Relaxed structures: Fm-3m Li2S(111) on P4mm BaTiO3(100)

6 cells of Li2S(111) on 5 of BaTiO3(100), with [10-1] along [010]; the film is strained by −0.7% and −2.9% in the plane and +0.8% along its normal. The learned potential PET-MAD placed the film on the substrate, for up to three pairs of terminations. DFT then relaxed up to 6 Å on each side of the interface, with the rest of the substrate held and the rest of the film rigid, and the same atoms of each slab alone.

The interface (25 Ba, 72 Li, 75 O, 36 S and 25 Ti atoms), relaxed in r2SCAN+rVV10:
233
Lattice="3.9762 0 0 0 20.1895 0 0 0 51.2" pbc="T T F"
O 1.981 1.968 6.75
O 1.981 6.006 6.75
O 1.981 10.044 6.75
O 1.981 14.082 6.75
O 1.981 18.119 6.75
Ba 0.01 0.02 6.795
Ba 0.01 4.058 6.795
Ba 0.01 8.096 6.795
Ba 0.01 12.134 6.795
Ba 0.01 16.172 6.795
Ti 2.004 2.074 8.643
Ti 2.004 6.112 8.643
Ti 2.004 10.15 8.643
Ti 2.004 14.188 8.643
Ti 2.004 18.226 8.643
O 3.968 1.98 8.66
O 1.986 3.969 8.653
O 3.968 6.018 8.66
O 1.986 8.007 8.653
O 3.968 10.056 8.66
O 1.986 12.045 8.653
O 3.968 14.093 8.66
O 1.986 16.083 8.653
O 3.968 18.131 8.66
O 1.986 20.12 8.653
Ba 0.004 0.014 10.7
O 1.986 1.972 10.69
Ba 0.004 4.052 10.7
O 1.986 6.01 10.69
Ba 0.004 8.089 10.7
O 1.986 10.048 10.69
Ba 0.004 12.127 10.7
O 1.986 14.086 10.69
Ba 0.004 16.165 10.7
O 1.986 18.124 10.69
O 0 1.974 12.66
Ti 1.988 2.087 12.66
O 1.988 3.953 12.66
O 0 6.012 12.66
Ti 1.988 6.125 12.66
O 1.988 7.991 12.66
O 0 10.05 12.66
Ti 1.988 10.163 12.66
O 1.988 12.029 12.66
O 0 14.088 12.66
Ti 1.988 14.201 12.66
O 1.988 16.067 12.66
O 0 18.126 12.66
Ti 1.988 18.239 12.66
O 1.988 20.105 12.66
Ba 0 0.013 14.648
O 1.988 1.974 14.648
Ba 0 4.051 14.648
O 1.988 6.012 14.648
Ba 0 8.088 14.648
O 1.988 10.05 14.648
Ba 0 12.126 14.648
O 1.988 14.088 14.648
Ba 0 16.164 14.648
O 1.988 18.126 14.648
O 0 1.974 16.636
Ti 1.988 2.087 16.636
O 1.988 3.953 16.636
O 0 6.012 16.636
Ti 1.988 6.125 16.636
O 1.988 7.991 16.636
O 0 10.05 16.636
Ti 1.988 10.163 16.636
O 1.988 12.029 16.636
O 0 14.088 16.636
Ti 1.988 14.201 16.636
O 1.988 16.067 16.636
O 0 18.126 16.636
Ti 1.988 18.239 16.636
O 1.988 20.105 16.636
Ba 0 0.013 18.625
O 1.988 1.974 18.625
Ba 0 4.051 18.625
O 1.988 6.012 18.625
Ba 0 8.088 18.625
O 1.988 10.05 18.625
Ba 0 12.126 18.625
O 1.988 14.088 18.625
Ba 0 16.164 18.625
O 1.988 18.126 18.625
O 3.928 1.957 20.582
Ti 2.01 2.082 20.584
O 1.979 3.936 20.603
O 0.048 6.047 20.629
Ti 2.083 10.109 20.602
O 1.979 11.973 20.639
O 3.945 14.089 20.584
Ti 1.993 14.241 20.586
O 1.978 16.067 20.573
O 0.028 18.13 20.585
Ti 1.934 18.267 20.596
O 1.98 20.099 20.577
Ti 1.931 6.158 20.675
O 1.99 8.037 20.683
O 3.949 10.028 20.679
O 1.884 1.897 22.547
Ba 0 12.181 22.544
Ba 3.967 3.981 22.553
O 2.032 5.964 22.598
O 1.924 14.165 22.553
Ba 3.931 16.229 22.565
O 2.035 18.136 22.565
Ba 3.948 20.172 22.6
O 2.077 10.094 22.818
Ba 0.091 8.064 22.927
O 3.907 14.129 24.445
O 3.765 1.919 24.499
Ti 1.945 2 24.483
O 1.844 3.797 24.51
O 2.051 12.261 24.543
Ti 1.766 14.35 24.477
O 1.957 16.126 24.546
O 0.03 5.711 24.581
Ti 2.172 5.882 24.61
Ti 2.032 10.487 24.649
O 0.135 18.068 24.563
Ti 1.965 18.262 24.569
O 2.024 20.068 24.559
O 2.101 7.665 24.792
O 0.179 10.228 24.82
Li 0.368 4.079 25.9
Li 3.593 12.85 25.92
Li 0.379 16.673 26.061
Li 3.029 0.206 26.256
Li 2.479 7.466 26.686
Li 0.322 10.098 26.741
S 1.036 1.451 27.141
S 2.496 18.06 27.097
S 2.403 5.024 27.176
S 0.891 14.559 27.207
S 2.405 11.221 27.332
S 0.484 8.129 27.723
Li 2.858 2.661 27.971
Li 2.754 15.708 27.992
Li 0.687 19.284 27.997
Li 0.456 5.906 28.178
Li 0.613 12.474 28.242
Li 2.474 9.146 28.465
Li 0.762 1.386 29.658
Li 0.724 14.788 29.718
Li 2.606 18.135 29.693
Li 2.533 4.768 29.767
Li 2.589 11.407 29.856
Li 0.581 8.068 30.005
S 0.63 19.282 30.528
S 2.689 2.482 30.552
S 0.613 12.547 30.629
S 2.672 15.903 30.564
S 0.588 5.803 30.668
S 2.59 9.212 30.78
Li 2.619 0.207 31.467
Li 0.631 3.572 31.467
Li 2.619 6.937 31.467
Li 0.631 10.302 31.467
Li 2.619 13.667 31.467
Li 0.631 17.032 31.467
Li 2.621 2.467 33.095
Li 0.633 5.832 33.095
Li 2.621 9.197 33.095
Li 0.633 12.562 33.095
Li 2.621 15.927 33.095
Li 0.633 19.292 33.095
S 2.62 0.216 33.929
S 0.632 3.581 33.929
S 2.62 6.946 33.929
S 0.632 10.31 33.929
S 2.62 13.675 33.929
S 0.632 17.04 33.929
Li 0.631 1.329 34.762
Li 2.619 4.694 34.762
Li 0.631 8.059 34.762
Li 2.619 11.424 34.762
Li 0.631 14.789 34.762
Li 2.619 18.154 34.762
Li 2.621 0.224 36.39
Li 0.633 3.589 36.39
Li 2.621 6.954 36.39
Li 0.633 10.319 36.39
Li 2.621 13.684 36.39
Li 0.633 17.049 36.39
S 0.632 1.337 37.225
S 2.62 4.702 37.225
S 0.632 8.067 37.225
S 2.62 11.432 37.225
S 0.632 14.797 37.225
S 2.62 18.162 37.225
Li 2.619 2.451 38.057
Li 0.631 5.816 38.057
Li 2.619 9.18 38.057
Li 0.631 12.545 38.057
Li 2.619 15.91 38.057
Li 0.631 19.275 38.057
Li 0.633 1.346 39.686
Li 2.621 4.711 39.686
Li 0.633 8.076 39.686
Li 2.621 11.441 39.686
Li 0.633 14.806 39.686
Li 2.621 18.17 39.686
S 2.618 2.456 40.502
S 0.63 5.821 40.502
S 2.618 9.186 40.502
S 0.63 12.551 40.502
S 2.618 15.916 40.502
S 0.63 19.281 40.502
Li 2.617 0.202 41.344
Li 0.628 3.567 41.344
Li 2.617 6.932 41.344
Li 0.628 10.297 41.344
Li 2.617 13.662 41.344
Li 0.628 17.027 41.344
Li 2.624 2.466 42.949
Li 0.636 5.831 42.949
Li 2.624 9.196 42.949
Li 0.636 12.561 42.949
Li 2.624 15.926 42.949
Li 0.636 19.291 42.949
S 2.619 0.215 43.819
S 0.631 3.58 43.819
S 2.619 6.945 43.819
S 0.631 10.31 43.819
S 2.619 13.675 43.819
S 0.631 17.04 43.819
Li 0.629 1.329 44.516
Li 2.617 4.694 44.516
Li 0.629 8.059 44.516
Li 2.617 11.424 44.516
Li 0.629 14.788 44.516
Li 2.617 18.153 44.516

The strained slab of Fm-3m Li2S(111) alone (72 Li and 36 S atoms), relaxed in r2SCAN+rVV10:
108
Lattice="3.9762 0 0 0 20.1895 0 0 0 32" pbc="T T F"
Li 2.61 0.212 7.066
Li 0.623 3.579 7.065
Li 2.611 6.94 7.068
Li 0.623 10.307 7.064
Li 2.609 13.674 7.073
Li 0.621 17.035 7.072
S 0.622 1.327 7.761
S 2.61 4.691 7.762
S 0.622 8.056 7.764
S 2.61 11.421 7.76
S 0.62 14.786 7.77
S 2.608 18.151 7.762
Li 2.609 2.444 8.624
Li 0.622 5.811 8.624
Li 2.608 9.174 8.625
Li 0.62 12.537 8.625
Li 2.607 15.905 8.632
Li 0.62 19.27 8.623
Li 0.62 1.337 10.23
Li 2.607 4.7 10.233
Li 0.619 8.066 10.232
Li 2.608 11.43 10.226
Li 0.621 14.795 10.23
Li 2.606 18.165 10.23
S 2.606 2.447 11.073
S 0.619 5.812 11.073
S 2.606 9.178 11.073
S 0.618 12.541 11.072
S 2.606 15.909 11.074
S 0.617 19.273 11.072
Li 2.604 0.193 11.888
Li 0.616 3.558 11.888
Li 2.604 6.923 11.888
Li 0.616 10.288 11.888
Li 2.604 13.653 11.888
Li 0.616 17.018 11.888
Li 2.606 2.454 13.516
Li 0.618 5.819 13.516
Li 2.606 9.183 13.516
Li 0.618 12.548 13.516
Li 2.606 15.913 13.516
Li 0.618 19.278 13.516
S 2.606 0.202 14.35
S 0.618 3.567 14.35
S 2.606 6.932 14.35
S 0.618 10.297 14.35
S 2.606 13.662 14.35
S 0.618 17.026 14.35
Li 0.616 1.315 15.183
Li 2.604 4.68 15.183
Li 0.616 8.045 15.183
Li 2.604 11.41 15.183
Li 0.616 14.775 15.183
Li 2.604 18.14 15.183
Li 2.606 0.21 16.811
Li 0.618 3.575 16.811
Li 2.606 6.94 16.811
Li 0.618 10.305 16.811
Li 2.606 13.67 16.811
Li 0.618 17.035 16.811
S 0.618 1.324 17.645
S 2.606 4.688 17.645
S 0.618 8.053 17.645
S 2.606 11.418 17.645
S 0.618 14.783 17.645
S 2.606 18.148 17.645
Li 2.604 2.437 18.478
Li 0.616 5.802 18.478
Li 2.604 9.166 18.478
Li 0.616 12.531 18.478
Li 2.604 15.896 18.478
Li 0.616 19.261 18.478
Li 0.618 1.332 20.106
Li 2.606 4.697 20.106
Li 0.618 8.062 20.106
Li 2.606 11.427 20.106
Li 0.618 14.792 20.106
Li 2.606 18.157 20.106
S 2.603 2.442 20.923
S 0.615 5.807 20.923
S 2.603 9.172 20.923
S 0.615 12.537 20.923
S 2.603 15.902 20.923
S 0.615 19.267 20.923
Li 2.602 0.188 21.764
Li 0.614 3.553 21.764
Li 2.602 6.918 21.764
Li 0.614 10.283 21.764
Li 2.602 13.648 21.764
Li 0.614 17.013 21.764
Li 2.609 2.452 23.369
Li 0.621 5.817 23.369
Li 2.609 9.182 23.369
Li 0.621 12.547 23.369
Li 2.609 15.912 23.369
Li 0.621 19.277 23.369
S 2.604 0.202 24.24
S 0.616 3.566 24.24
S 2.604 6.931 24.24
S 0.616 10.296 24.24
S 2.604 13.661 24.24
S 0.616 17.026 24.24
Li 0.614 1.315 24.936
Li 2.602 4.68 24.936
Li 0.614 8.045 24.936
Li 2.602 11.41 24.936
Li 0.614 14.775 24.936
Li 2.602 18.14 24.936

The interface (25 Ba, 72 Li, 75 O, 36 S and 25 Ti atoms), relaxed in r2SCAN+rVV10:
233
Lattice="3.9762 0 0 0 20.1895 0 0 0 51.2" pbc="T T F"
O 0.096 1.929 6.572
O 2.035 3.887 6.593
O 0.096 5.967 6.572
O 2.035 7.925 6.593
O 0.096 10.005 6.572
O 2.035 11.963 6.593
O 0.096 14.043 6.572
O 2.035 16.001 6.593
O 0.096 18.081 6.572
O 2.035 20.039 6.593
Ti 1.912 2.096 6.704
Ti 1.912 6.134 6.704
Ti 1.912 10.172 6.704
Ti 1.912 14.21 6.704
Ti 1.912 18.248 6.704
Ba 3.957 0.009 8.504
Ba 3.957 4.047 8.504
Ba 3.957 8.085 8.504
Ba 3.957 12.122 8.504
Ba 3.957 16.16 8.504
O 2.011 1.966 8.584
O 2.011 6.004 8.584
O 2.011 10.042 8.584
O 2.011 14.08 8.584
O 2.011 18.118 8.584
O 0.048 1.962 10.571
Ti 1.919 2.101 10.589
O 2.007 3.935 10.574
O 0.048 6 10.571
Ti 1.919 6.139 10.589
O 2.007 7.973 10.574
O 0.048 10.038 10.571
Ti 1.919 10.177 10.589
O 2.007 12.011 10.574
O 0.048 14.076 10.571
Ti 1.919 14.215 10.589
O 2.007 16.049 10.574
O 0.048 18.114 10.571
Ti 1.919 18.253 10.589
O 2.007 20.087 10.574
Ba 0 0.013 12.557
O 1.988 1.974 12.557
Ba 0 4.051 12.557
O 1.988 6.012 12.557
Ba 0 8.088 12.557
O 1.988 10.05 12.557
Ba 0 12.126 12.557
O 1.988 14.088 12.557
Ba 0 16.164 12.557
O 1.988 18.126 12.557
O 0 1.974 14.545
Ti 1.988 2.087 14.545
O 1.988 3.953 14.545
O 0 6.012 14.545
Ti 1.988 6.125 14.545
O 1.988 7.991 14.545
O 0 10.05 14.545
Ti 1.988 10.163 14.545
O 1.988 12.029 14.545
O 0 14.088 14.545
Ti 1.988 14.201 14.545
O 1.988 16.067 14.545
O 0 18.126 14.545
Ti 1.988 18.239 14.545
O 1.988 20.105 14.545
Ba 0 0.013 16.533
O 1.988 1.974 16.533
Ba 0 4.051 16.533
O 1.988 6.012 16.533
Ba 0 8.088 16.533
O 1.988 10.05 16.533
Ba 0 12.126 16.533
O 1.988 14.088 16.533
Ba 0 16.164 16.533
O 1.988 18.126 16.533
O 0 1.974 18.521
Ti 1.988 2.087 18.521
O 1.988 3.953 18.521
O 0 6.012 18.521
Ti 1.988 6.125 18.521
O 1.988 7.991 18.521
O 0 10.05 18.521
Ti 1.988 10.163 18.521
O 1.988 12.029 18.521
O 0 14.088 18.521
Ti 1.988 14.201 18.521
O 1.988 16.067 18.521
O 0 18.126 18.521
Ti 1.988 18.239 18.521
O 1.988 20.105 18.521
Ba 3.973 0.009 20.481
O 1.994 1.974 20.485
Ba 3.972 4.064 20.467
O 1.972 6.011 20.484
Ba 0.006 8.093 20.478
O 2.014 10.053 20.495
Ba 3.974 12.123 20.503
O 1.962 14.094 20.523
Ba 3.975 16.151 20.512
O 1.995 18.117 20.513
O 0.017 2.006 22.475
Ti 1.958 2.119 22.479
O 1.975 3.982 22.464
O 3.937 6.024 22.488
Ti 2.026 6.121 22.503
O 2 7.999 22.48
O 0.059 10.056 22.503
Ti 1.965 10.13 22.53
O 1.986 12.032 22.544
O 3.91 14.097 22.55
O 0.019 18.135 22.531
Ti 1.967 18.247 22.529
O 1.999 20.125 22.484
Ti 2.016 14.169 22.565
O 1.97 16.078 22.585
Ba 0 0.097 24.357
O 2.012 2.02 24.401
Ba 3.951 4.084 24.399
O 1.91 5.994 24.418
Ba 0.055 8.055 24.4
O 2.115 9.972 24.432
Ba 0.007 16.18 24.448
Ba 3.934 12.031 24.45
O 1.869 14.046 24.489
O 2.014 18.22 24.472
Li 2.202 2.224 26.225
Li 1.942 18.745 26.235
Li 1.582 6.024 26.343
Li 1.516 13.767 26.29
Li 2.575 9.755 26.42
S 2.93 0.406 27.43
S 1.133 3.897 27.413
S 3.103 7.376 27.401
S 0.806 10.763 27.43
S 3.33 14.024 27.6
Li 3.128 16.227 27.632
S 1.129 17.254 27.721
Li 3.152 5.005 28.238
Li 0.901 1.58 28.282
Li 1.043 8.446 28.252
Li 2.869 11.782 28.31
Li 3.221 18.605 28.517
Li 1.23 14.946 28.57
Li 1.11 3.922 29.902
Li 3.053 7.296 29.901
Li 0.975 10.649 29.916
Li 2.983 0.59 29.962
Li 3.149 13.96 30.078
Li 1.108 17.367 30.11
S 1.03 1.65 30.797
S 3.077 5.025 30.791
S 1.067 8.406 30.8
S 3.011 11.761 30.83
S 1.115 15.117 30.893
S 3.079 18.49 30.871
Li 3.059 2.776 31.67
Li 1.071 6.14 31.67
Li 3.059 9.505 31.67
Li 1.071 12.87 31.67
Li 3.059 16.235 31.67
Li 1.071 19.6 31.67
Li 1.073 1.671 33.298
Li 3.061 5.036 33.298
Li 1.073 8.401 33.298
Li 3.061 11.765 33.298
Li 1.073 15.13 33.298
Li 3.061 18.495 33.298
S 3.06 2.784 34.132
S 1.072 6.149 34.132
S 3.06 9.514 34.132
S 1.072 12.879 34.132
S 3.06 16.244 34.132
S 1.072 19.609 34.132
Li 3.059 0.532 34.965
Li 1.071 3.897 34.965
Li 3.059 7.262 34.965
Li 1.071 10.627 34.965
Li 3.059 13.992 34.965
Li 1.071 17.357 34.965
Li 3.061 2.792 36.593
Li 1.073 6.157 36.593
Li 3.061 9.522 36.593
Li 1.073 12.887 36.593
Li 3.061 16.252 36.593
Li 1.073 19.617 36.593
S 3.06 0.541 37.428
S 1.072 3.906 37.428
S 3.06 7.271 37.428
S 1.072 10.636 37.428
S 3.06 14 37.428
S 1.072 17.365 37.428
Li 1.071 1.654 38.26
Li 3.059 5.019 38.26
Li 1.071 8.384 38.26
Li 3.059 11.749 38.26
Li 1.071 15.114 38.26
Li 3.059 18.478 38.26
Li 3.061 0.549 39.888
Li 1.073 3.914 39.888
Li 3.061 7.279 39.888
Li 1.073 10.644 39.888
Li 3.061 14.009 39.888
Li 1.073 17.374 39.888
S 1.07 1.66 40.705
S 3.058 5.025 40.705
S 1.07 8.389 40.705
S 3.058 11.754 40.705
S 1.07 15.119 40.705
S 3.058 18.484 40.705
Li 3.056 2.77 41.546
Li 1.068 6.135 41.546
Li 3.056 9.5 41.546
Li 1.068 12.865 41.546
Li 3.056 16.23 41.546
Li 1.068 19.595 41.546
Li 1.076 1.669 43.152
Li 3.064 5.034 43.152
Li 1.076 8.399 43.152
Li 3.064 11.764 43.152
Li 1.076 15.129 43.152
Li 3.064 18.494 43.152
S 3.059 2.784 44.022
S 1.071 6.149 44.022
S 3.059 9.514 44.022
S 1.071 12.878 44.022
S 3.059 16.243 44.022
S 1.071 19.608 44.022
Li 3.057 0.532 44.718
Li 1.069 3.897 44.718
Li 3.057 7.262 44.718
Li 1.069 10.627 44.718
Li 3.057 13.992 44.718
Li 1.069 17.357 44.718
